Relaxed structures: Zn(0001) on TiN(110) (rock salt structure)

The metal film is strained to fit the substrate, and the learned potential PET-MAD placed it. DFT then relaxed the substrate's upper half and the film's two nearest planes, with the rest of the film rigid.

The substrate's slab alone (36 N and 36 Ti atoms), relaxed in r2SCAN+rVV10:
72
Lattice="0 4.2251 0 -17.9258 0 0 0 0 28.281" pbc="T T F"
N -16.432 0.001 5.5
N -13.445 0.001 5.5
N -10.457 0.001 5.5
N -7.469 0.001 5.5
N -4.482 0.001 5.5
N -1.494 0.001 5.5
Ti -16.432 2.112 5.639
Ti -13.444 2.112 5.639
Ti -10.457 2.112 5.639
Ti -7.469 2.112 5.639
Ti -4.482 2.112 5.639
Ti -1.494 2.112 5.639
Ti -14.939 0 6.86
Ti -11.951 0 6.86
Ti -8.964 0 6.86
Ti -5.976 0 6.86
Ti -2.988 0 6.86
Ti -0.001 0 6.86
N -14.938 2.112 6.949
N -11.951 2.112 6.949
N -8.963 2.112 6.949
N -5.975 2.112 6.949
N -2.988 2.112 6.949
N 0 2.112 6.949
N -16.432 0 8.447
N -13.444 0 8.447
N -10.457 0 8.447
N -7.469 0 8.447
N -4.481 0 8.447
N -1.494 0 8.447
Ti -16.432 2.113 8.447
Ti -13.444 2.113 8.447
Ti -10.457 2.113 8.447
Ti -7.469 2.113 8.447
Ti -4.481 2.113 8.447
Ti -1.494 2.113 8.447
N -14.938 2.113 9.945
N -11.951 2.113 9.945
N -8.963 2.113 9.945
N -5.975 2.113 9.945
N -2.988 2.113 9.945
N 0 2.113 9.945
Ti -14.938 0 9.971
Ti -11.95 0 9.971
Ti -8.963 0 9.971
Ti -5.975 0 9.971
Ti -2.987 0 9.971
Ti 0 0 9.971
N -16.432 0 11.459
N -13.445 0 11.459
N -10.457 0 11.459
N -7.469 0 11.459
N -4.482 0 11.459
N -1.494 0 11.459
Ti -16.432 2.112 11.54
Ti -13.445 2.112 11.54
Ti -10.457 2.112 11.54
Ti -7.469 2.112 11.54
Ti -4.482 2.112 11.54
Ti -1.494 2.112 11.54
Ti -14.938 0 12.768
Ti -11.951 0 12.768
Ti -8.963 0 12.768
Ti -5.976 0 12.768
Ti -2.988 0 12.768
Ti 0 0 12.768
N -14.938 2.113 12.899
N -11.951 2.113 12.899
N -8.963 2.113 12.899
N -5.975 2.113 12.899
N -2.988 2.113 12.899
N 0 2.113 12.899

The strained film alone (56 Zn atoms), relaxed in r2SCAN+rVV10:
56
Lattice="0 4.2251 0 -17.9258 0 0 0 0 28.281" pbc="T T F"
Zn -15.418 2.053 14.993
Zn -12.857 2.053 14.993
Zn -10.296 2.053 14.993
Zn -7.735 2.053 14.993
Zn -5.174 2.053 14.993
Zn -2.614 2.053 14.993
Zn -0.053 2.053 14.993
Zn -16.698 4.165 14.993
Zn -14.137 4.165 14.993
Zn -11.576 4.165 14.993
Zn -9.016 4.165 14.993
Zn -6.455 4.165 14.993
Zn -3.894 4.165 14.993
Zn -1.333 4.165 14.993
Zn -15.416 0.596 17.5
Zn -12.855 0.596 17.5
Zn -10.294 0.596 17.5
Zn -7.733 0.596 17.5
Zn -5.173 0.596 17.5
Zn -2.612 0.596 17.5
Zn -0.051 0.596 17.5
Zn -16.696 2.709 17.5
Zn -14.136 2.709 17.5
Zn -11.575 2.709 17.5
Zn -9.014 2.709 17.5
Zn -6.453 2.709 17.5
Zn -3.892 2.709 17.5
Zn -1.331 2.709 17.5
Zn -15.414 2.039 19.93
Zn -12.853 2.039 19.93
Zn -10.292 2.039 19.93
Zn -7.732 2.039 19.93
Zn -5.171 2.039 19.93
Zn -2.61 2.039 19.93
Zn -0.049 2.039 19.93
Zn -16.695 4.151 19.93
Zn -14.134 4.151 19.93
Zn -11.573 4.151 19.93
Zn -9.012 4.151 19.93
Zn -6.451 4.151 19.93
Zn -3.89 4.151 19.93
Zn -1.329 4.151 19.93
Zn -15.414 0.63 22.3
Zn -12.853 0.63 22.3
Zn -10.292 0.63 22.3
Zn -7.731 0.63 22.3
Zn -5.171 0.63 22.3
Zn -2.61 0.63 22.3
Zn -0.049 0.63 22.3
Zn -16.694 2.743 22.3
Zn -14.134 2.743 22.3
Zn -11.573 2.743 22.3
Zn -9.012 2.743 22.3
Zn -6.451 2.743 22.3
Zn -3.89 2.743 22.3
Zn -1.329 2.743 22.3
